Relaxed crystal structures

Ru2IrO6 (P321), relaxed in r2SCAN:
{"group": "P321", "cell": {"a": 8.675, "c": 4.314}, "sites": [["Ru", "3e", 0.3511, 0, 0], ["Ru", "3f", 0.6851, 0, 0.5], ["Ir", "1a", 0, 0, 0], ["Ir", "2d", "1/3", "2/3", 0.4932], ["O", "6g", 0.105, 0.2252, 0.2336], ["O", "6g", 0.1104, 0.5715, 0.2478], ["O", "6g", 0.2125, 0.4404, 0.7322]]}
